Relaxed point defects in ZnTiO3 (R-3)

Each is one defect in a periodic cell, named by the atoms that it adds and removes. Nearby atoms may have rearranged, and its site needn't be the most stable one. Unless it was free, the lattice is the bulk crystal's, which may come from another functional.

Se in place of one Ti atom (O48SeTi15Zn16, charge +2), relaxed in r2SCAN:
80
Lattice="-5.0711 -8.7833 0 -10.1421 0 0 -5.0711 -2.9278 -9.2494" pbc="T T T"
Ti -10.164 -8.773 -8.963
Ti -12.655 -4.379 -8.963
Ti -7.603 -4.418 -8.963
Ti -15.213 -8.785 -8.945
O -9.447 -7.236 -8.165
O -11.686 -5.769 -8.161
O -9.294 -4.559 -8.165
O -14.236 -10.171 -8.144
O -9.158 -10.136 -8.141
O -11.826 -8.973 -8.118
O -16.905 -8.933 -8.146
O -14.5 -7.244 -8.149
O -6.597 -5.754 -8.114
O -14.342 -4.566 -8.146
O -6.927 -2.863 -8.147
O -12.004 -2.838 -8.116
Zn -5.071 -2.928 -7.477
Zn -12.669 -7.325 -7.335
Zn -7.611 -7.308 -7.336
Zn -10.151 -2.936 -7.336
Zn -12.696 -10.268 -6.573
Zn -17.758 -10.217 -6.57
Zn -15.18 -5.858 -6.573
Zn -10.141 -5.852 -6.616
O -10.814 -10.413 -5.661
O -15.927 -10.323 -5.7
O -13.518 -8.632 -5.699
O -8.46 -8.604 -5.714
O -16.192 -7.389 -5.704
O -11.115 -7.412 -5.733
O -13.361 -5.938 -5.714
O -8.304 -5.917 -5.731
O -11.006 -4.232 -5.732
O -5.861 -4.158 -5.666
O -13.757 -2.996 -5.665
O -8.606 -3.022 -5.719
Ti -15.215 -8.779 -4.899
Ti -10.127 -8.696 -4.871
Ti -12.614 -4.446 -4.872
Ti -7.691 -4.415 -4.874
Se -5.075 -2.929 -4.507
Ti -12.715 -7.352 -4.342
Ti -7.562 -7.341 -4.343
Ti -10.149 -2.882 -4.343
O -4.213 -4.21 -3.613
O -6.612 -3.03 -3.609
O -4.392 -1.545 -3.613
O -11.678 -8.683 -3.518
O -6.627 -8.714 -3.517
O -14.375 -7.468 -3.52
O -9.297 -7.533 -3.518
O -12.016 -5.752 -3.522
O -6.931 -5.772 -3.525
O -9.115 -4.283 -3.518
O -11.825 -3.111 -3.523
O -9.427 -1.383 -3.52
Zn -10.142 -5.856 -2.657
Zn -5.101 -5.832 -2.678
Zn -7.575 -1.454 -2.677
Zn -2.545 -1.5 -2.677
Zn -15.21 -8.78 -1.912
Zn -10.157 -8.75 -1.87
Zn -12.641 -4.395 -1.872
Zn -7.624 -4.415 -1.871
O -8.307 -8.879 -1.121
O -13.373 -8.848 -1.087
O -5.931 -7.156 -1.089
O -11.01 -7.132 -1.096
O -8.603 -5.966 -1.101
O -13.68 -5.928 -1.125
O -10.812 -4.464 -1.098
O -5.788 -4.468 -1.104
O -8.438 -2.754 -1.122
O -3.375 -2.78 -1.105
O -11.119 -1.556 -1.092
O -6.047 -1.532 -1.106
Ti -12.696 -7.294 -0.289
Ti -7.617 -7.341 -0.29
Ti -10.116 -2.92 -0.289
Ti -5.071 -2.924 -0.306

Se in place of one Ti atom (O48SeTi15Zn16), loosely relaxed in r2SCAN:
80
Lattice="-5.0711 -8.7833 0 -10.1421 0 0 -5.0711 -2.9278 -9.2494" pbc="T T T"
Ti -15.213 -8.783 -8.967
Ti -10.145 -8.788 -8.961
Ti -12.681 -4.387 -8.961
Ti -7.602 -4.393 -8.963
O -9.162 -10.168 -8.166
O -11.843 -8.924 -8.186
O -9.449 -7.247 -8.15
O -6.635 -5.791 -8.185
O -14.37 -4.551 -8.168
O -9.287 -4.555 -8.152
O -6.902 -2.851 -8.166
O -11.948 -2.848 -8.191
O -14.231 -10.161 -8.142
O -16.901 -8.943 -8.148
O -14.51 -7.244 -8.146
O -11.697 -5.761 -8.148
Zn -12.67 -7.316 -7.306
Zn -7.614 -7.315 -7.31
Zn -10.14 -2.934 -7.308
Zn -5.073 -2.93 -7.24
Zn -17.718 -10.21 -6.576
Zn -12.719 -10.233 -6.568
Zn -15.199 -5.901 -6.57
Zn -10.142 -5.854 -6.582
O -10.886 -10.177 -5.855
O -13.507 -3.051 -5.865
O -6.025 -4.342 -5.849
O -15.885 -10.323 -5.72
O -13.542 -8.593 -5.72
O -8.466 -8.633 -5.7
O -16.213 -7.43 -5.723
O -11.144 -7.359 -5.72
O -8.337 -5.967 -5.716
O -13.385 -5.916 -5.698
O -10.942 -4.235 -5.716
O -8.573 -3.013 -5.7
Ti -15.214 -8.781 -4.901
Ti -10.197 -8.764 -4.945
Ti -7.595 -4.445 -4.942
Ti -12.636 -4.349 -4.948
Ti -12.695 -7.284 -4.333
Ti -7.625 -7.35 -4.338
Ti -10.105 -2.93 -4.335
Se -5.07 -2.927 -4.24
O -11.698 -8.69 -3.54
O -6.629 -8.709 -3.516
O -14.374 -7.469 -3.517
O -9.299 -7.508 -3.507
O -11.998 -5.76 -3.5
O -6.911 -5.785 -3.538
O -9.13 -4.296 -3.5
O -4.13 -4.241 -3.47
O -11.822 -3.091 -3.542
O -6.677 -3.088 -3.473
O -4.408 -1.45 -3.468
O -9.426 -1.385 -3.518
Zn -10.142 -5.857 -2.697
Zn -5.103 -5.872 -2.661
Zn -2.508 -1.479 -2.669
Zn -7.604 -1.43 -2.665
Zn -15.216 -8.78 -1.93
Zn -10.152 -8.756 -1.91
Zn -12.65 -4.394 -1.907
Zn -7.623 -4.418 -1.904
O -13.378 -8.854 -1.107
O -8.311 -8.864 -1.101
O -5.927 -7.155 -1.104
O -11.003 -7.139 -1.097
O -8.603 -5.961 -1.098
O -13.668 -5.934 -1.102
O -10.823 -4.467 -1.095
O -5.775 -4.462 -1.1
O -8.449 -2.765 -1.102
O -3.39 -2.767 -1.102
O -11.123 -1.553 -1.109
O -6.051 -1.55 -1.104
Ti -12.689 -7.316 -0.281
Ti -7.605 -7.329 -0.276
Ti -10.135 -2.917 -0.28
Ti -5.073 -2.925 -0.282

Se in place of one Ti atom (O48SeTi15Zn16, charge +1, atomic moments summing to 0.9 μB), loosely relaxed in r2SCAN:
80
Lattice="-5.0711 -8.7833 0 -10.1421 0 0 -5.0711 -2.9278 -9.2494" pbc="T T T"
Ti -15.213 -8.785 -8.956
Ti -10.152 -8.78 -8.965
Ti -12.668 -4.387 -8.963
Ti -7.604 -4.405 -8.965
O -9.446 -7.24 -8.161
O -11.692 -5.768 -8.157
O -14.355 -4.558 -8.152
O -9.292 -4.556 -8.161
O -6.913 -2.857 -8.154
O -14.234 -10.166 -8.144
O -9.161 -10.151 -8.149
O -11.828 -8.954 -8.14
O -16.902 -8.939 -8.146
O -14.508 -7.245 -8.147
O -6.615 -5.767 -8.139
O -11.984 -2.845 -8.143
Zn -5.07 -2.929 -7.373
Zn -12.673 -7.322 -7.322
Zn -7.612 -7.314 -7.324
Zn -10.147 -2.934 -7.323
Zn -12.701 -10.254 -6.569
Zn -17.742 -10.218 -6.567
Zn -15.192 -5.871 -6.566
Zn -10.141 -5.852 -6.606
O -15.91 -10.323 -5.71
O -10.85 -10.321 -5.721
O -13.527 -8.619 -5.709
O -8.462 -8.611 -5.716
O -16.2 -7.406 -5.713
O -11.123 -7.392 -5.732
O -13.367 -5.933 -5.715
O -8.316 -5.934 -5.727
O -10.984 -4.235 -5.728
O -5.924 -4.238 -5.729
O -13.65 -3.009 -5.732
O -8.597 -3.02 -5.719
Ti -15.214 -8.78 -4.899
Ti -10.15 -8.721 -4.898
Ti -12.63 -4.409 -4.9
Ti -7.65 -4.42 -4.901
Se -5.073 -2.929 -4.403
Ti -12.707 -7.323 -4.339
Ti -7.587 -7.345 -4.342
Ti -10.13 -2.903 -4.34
O -11.687 -8.683 -3.529
O -6.626 -8.71 -3.516
O -14.373 -7.47 -3.519
O -9.298 -7.513 -3.52
O -11.999 -5.759 -3.519
O -6.925 -5.78 -3.532
O -9.127 -4.294 -3.517
O -4.144 -4.262 -3.543
O -11.819 -3.103 -3.532
O -6.688 -3.06 -3.545
O -4.383 -1.46 -3.547
O -9.43 -1.384 -3.52
Zn -10.141 -5.855 -2.678
Zn -5.102 -5.846 -2.676
Zn -2.53 -1.492 -2.677
Zn -7.589 -1.444 -2.674
Zn -15.212 -8.779 -1.921
Zn -10.148 -8.759 -1.899
Zn -12.657 -4.396 -1.899
Zn -7.622 -4.407 -1.895
O -13.375 -8.852 -1.095
O -8.306 -8.868 -1.107
O -5.928 -7.155 -1.096
O -11.003 -7.142 -1.097
O -8.599 -5.957 -1.1
O -13.672 -5.935 -1.11
O -10.826 -4.465 -1.097
O -5.782 -4.466 -1.103
O -8.449 -2.76 -1.108
O -3.382 -2.773 -1.104
O -11.123 -1.553 -1.101
O -6.05 -1.539 -1.106
Ti -12.688 -7.306 -0.284
Ti -7.61 -7.33 -0.284
Ti -10.13 -2.92 -0.285
Ti -5.072 -2.924 -0.301

Se in place of one Ti atom (O48SeTi15Zn16, charge +2), relaxed in HSE06:
80
Lattice="-5.0711 -8.7833 0 -10.1421 0 0 -5.0711 -2.9278 -9.2494" pbc="T T T"
Ti -10.165 -8.773 -8.965
Ti -12.655 -4.376 -8.965
Ti -7.603 -4.418 -8.965
Ti -15.212 -8.784 -8.944
O -14.235 -10.161 -8.153
O -9.159 -10.127 -8.153
O -16.896 -8.94 -8.155
O -14.509 -7.247 -8.155
O -9.456 -7.241 -8.173
O -11.685 -5.757 -8.171
O -14.334 -4.571 -8.156
O -9.286 -4.566 -8.173
O -6.935 -2.868 -8.157
O -11.818 -8.977 -8.126
O -6.599 -5.745 -8.126
O -12.009 -2.843 -8.126
Zn -5.072 -2.928 -7.489
Zn -12.669 -7.321 -7.342
Zn -7.61 -7.31 -7.343
Zn -10.148 -2.935 -7.343
Zn -12.699 -10.27 -6.569
Zn -17.758 -10.215 -6.569
Zn -15.181 -5.859 -6.57
Zn -10.143 -5.853 -6.611
O -10.804 -10.419 -5.655
O -15.919 -10.32 -5.689
O -13.526 -8.625 -5.69
O -8.469 -8.596 -5.706
O -16.194 -7.4 -5.693
O -11.113 -7.427 -5.722
O -13.352 -5.934 -5.706
O -8.294 -5.908 -5.722
O -11.02 -4.227 -5.721
O -5.86 -4.145 -5.659
O -13.766 -3.001 -5.657
O -8.608 -3.035 -5.709
Ti -15.215 -8.78 -4.898
Ti -10.125 -8.698 -4.868
Ti -12.616 -4.448 -4.867
Ti -7.689 -4.415 -4.869
Se -5.074 -2.928 -4.525
Ti -12.716 -7.35 -4.341
Ti -7.562 -7.34 -4.342
Ti -10.148 -2.882 -4.342
O -4.225 -4.195 -3.635
O -6.594 -3.027 -3.632
O -4.398 -1.561 -3.636
O -11.677 -8.672 -3.526
O -6.628 -8.704 -3.527
O -14.366 -7.474 -3.527
O -9.29 -7.545 -3.525
O -12.03 -5.75 -3.526
O -6.938 -5.777 -3.53
O -9.107 -4.273 -3.525
O -11.815 -3.117 -3.528
O -9.434 -1.389 -3.529
Zn -10.143 -5.856 -2.665
Zn -5.099 -5.827 -2.682
Zn -7.57 -1.456 -2.682
Zn -2.549 -1.501 -2.681
Zn -15.212 -8.782 -1.908
Zn -10.164 -8.743 -1.853
Zn -12.633 -4.391 -1.853
Zn -7.627 -4.426 -1.853
O -8.302 -8.875 -1.113
O -13.367 -8.842 -1.076
O -5.94 -7.153 -1.078
O -11.02 -7.12 -1.087
O -8.607 -5.982 -1.091
O -13.679 -5.936 -1.114
O -10.797 -4.461 -1.088
O -5.78 -4.465 -1.095
O -3.383 -2.772 -1.095
O -8.445 -2.75 -1.114
O -11.118 -1.567 -1.079
O -6.049 -1.542 -1.096
Ti -12.697 -7.294 -0.287
Ti -7.617 -7.344 -0.288
Ti -10.114 -2.92 -0.287
Ti -5.071 -2.925 -0.305

Se in place of one Ti atom (O48SeTi15Zn16, charge +1, atomic moments summing to 0.9 μB), loosely relaxed in HSE06:
80
Lattice="-5.0711 -8.7833 0 -10.1421 0 0 -5.0711 -2.9278 -9.2494" pbc="T T T"
Ti -15.213 -8.783 -8.957
Ti -10.153 -8.78 -8.966
Ti -12.67 -4.383 -8.964
Ti -7.604 -4.403 -8.965
O -14.231 -10.153 -8.152
O -9.161 -10.141 -8.159
O -11.822 -8.957 -8.152
O -16.893 -8.948 -8.154
O -14.517 -7.247 -8.154
O -9.455 -7.245 -8.168
O -11.69 -5.755 -8.166
O -6.617 -5.758 -8.154
O -14.347 -4.564 -8.162
O -9.284 -4.564 -8.168
O -11.988 -2.85 -8.155
O -6.923 -2.861 -8.162
Zn -5.072 -2.929 -7.376
Zn -12.674 -7.317 -7.331
Zn -7.611 -7.317 -7.333
Zn -10.143 -2.932 -7.331
Zn -12.702 -10.251 -6.562
Zn -17.74 -10.221 -6.563
Zn -15.196 -5.873 -6.562
Zn -10.142 -5.853 -6.597
O -15.897 -10.32 -5.701
O -10.846 -10.313 -5.715
O -13.537 -8.606 -5.7
O -8.472 -8.608 -5.706
O -16.203 -7.419 -5.702
O -11.126 -7.402 -5.721
O -13.361 -5.925 -5.705
O -8.309 -5.933 -5.719
O -10.99 -4.228 -5.718
O -5.933 -4.238 -5.721
O -13.644 -3.018 -5.725
O -8.594 -3.032 -5.708
Ti -15.213 -8.782 -4.899
Ti -10.155 -8.724 -4.903
Ti -12.627 -4.405 -4.905
Ti -7.647 -4.428 -4.905
Se -5.073 -2.925 -4.412
Ti -12.707 -7.317 -4.337
Ti -7.591 -7.344 -4.34
Ti -10.127 -2.904 -4.339
O -4.164 -4.232 -3.561
O -6.653 -3.058 -3.564
O -4.397 -1.49 -3.561
O -11.688 -8.669 -3.536
O -6.628 -8.702 -3.525
O -14.365 -7.476 -3.526
O -9.293 -7.527 -3.526
O -12.014 -5.757 -3.525
O -6.932 -5.787 -3.537
O -9.12 -4.282 -3.525
O -11.809 -3.108 -3.538
O -9.435 -1.389 -3.527
Zn -10.143 -5.855 -2.687
Zn -5.101 -5.847 -2.678
Zn -2.528 -1.493 -2.677
Zn -7.587 -1.441 -2.677
Zn -15.214 -8.782 -1.913
Zn -10.155 -8.756 -1.886
Zn -12.65 -4.394 -1.888
Zn -7.624 -4.412 -1.886
O -8.302 -8.864 -1.1
O -13.368 -8.847 -1.086
O -5.937 -7.151 -1.086
O -11.013 -7.132 -1.087
O -8.602 -5.971 -1.09
O -13.671 -5.943 -1.101
O -10.812 -4.461 -1.088
O -5.775 -4.462 -1.095
O -8.455 -2.755 -1.102
O -3.389 -2.768 -1.094
O -11.122 -1.565 -1.088
O -6.05 -1.55 -1.096
Ti -12.689 -7.308 -0.282
Ti -7.611 -7.333 -0.282
Ti -10.129 -2.922 -0.283
Ti -5.072 -2.926 -0.298

Se in place of one Ti atom (O48SeTi15Zn16), relaxed in HSE06:
80
Lattice="-5.0711 -8.7833 0 -10.1421 0 0 -5.0711 -2.9278 -9.2494" pbc="T T T"
Ti -15.212 -8.783 -8.969
Ti -10.147 -8.788 -8.96
Ti -12.679 -4.384 -8.957
Ti -7.6 -4.395 -8.959
O -14.231 -10.154 -8.153
O -9.159 -10.153 -8.175
O -16.891 -8.949 -8.154
O -11.839 -8.926 -8.2
O -9.456 -7.251 -8.159
O -14.519 -7.248 -8.153
O -11.694 -5.751 -8.156
O -6.635 -5.788 -8.198
O -14.36 -4.556 -8.177
O -9.278 -4.562 -8.158
O -6.911 -2.855 -8.178
O -11.952 -2.85 -8.204
Zn -12.672 -7.314 -7.313
Zn -7.614 -7.318 -7.315
Zn -10.14 -2.935 -7.314
Zn -5.072 -2.926 -7.233
Zn -17.707 -10.201 -6.567
Zn -12.736 -10.232 -6.567
Zn -15.195 -5.91 -6.566
Zn -10.14 -5.855 -6.585
O -10.885 -10.144 -5.871
O -6.054 -4.353 -5.866
O -13.481 -3.068 -5.876
O -15.868 -10.319 -5.712
O -13.555 -8.583 -5.712
O -8.477 -8.633 -5.687
O -16.217 -7.444 -5.713
O -11.153 -7.354 -5.713
O -8.336 -5.978 -5.71
O -13.38 -5.908 -5.686
O -10.934 -4.231 -5.71
O -8.57 -3.023 -5.689
Ti -10.213 -8.754 -4.955
Ti -7.597 -4.462 -4.954
Ti -12.62 -4.343 -4.956
Ti -15.214 -8.782 -4.898
Ti -7.63 -7.364 -4.332
Ti -12.705 -7.275 -4.329
Ti -10.091 -2.927 -4.332
Se -5.07 -2.926 -4.231
O -11.699 -8.677 -3.555
O -6.923 -5.792 -3.555
O -11.809 -3.097 -3.556
O -6.63 -8.709 -3.518
O -14.371 -7.471 -3.519
O -9.291 -7.515 -3.505
O -12.007 -5.766 -3.499
O -9.13 -4.285 -3.5
O -4.139 -4.228 -3.476
O -6.665 -3.083 -3.482
O -4.413 -1.465 -3.475
O -9.429 -1.388 -3.52
Zn -10.142 -5.856 -2.704
Zn -5.112 -5.873 -2.66
Zn -2.502 -1.49 -2.661
Zn -7.604 -1.42 -2.659
Zn -15.215 -8.782 -1.919
Zn -10.152 -8.75 -1.9
Zn -12.644 -4.397 -1.899
Zn -7.631 -4.415 -1.898
O -8.301 -8.864 -1.093
O -13.37 -8.849 -1.097
O -5.934 -7.152 -1.097
O -11.012 -7.131 -1.089
O -8.603 -5.97 -1.09
O -13.671 -5.943 -1.096
O -10.811 -4.462 -1.087
O -5.774 -4.458 -1.091
O -8.456 -2.755 -1.094
O -3.392 -2.769 -1.089
O -11.123 -1.563 -1.099
O -6.049 -1.553 -1.092
Ti -12.691 -7.315 -0.28
Ti -7.603 -7.331 -0.279
Ti -10.133 -2.915 -0.279
Ti -5.072 -2.925 -0.288
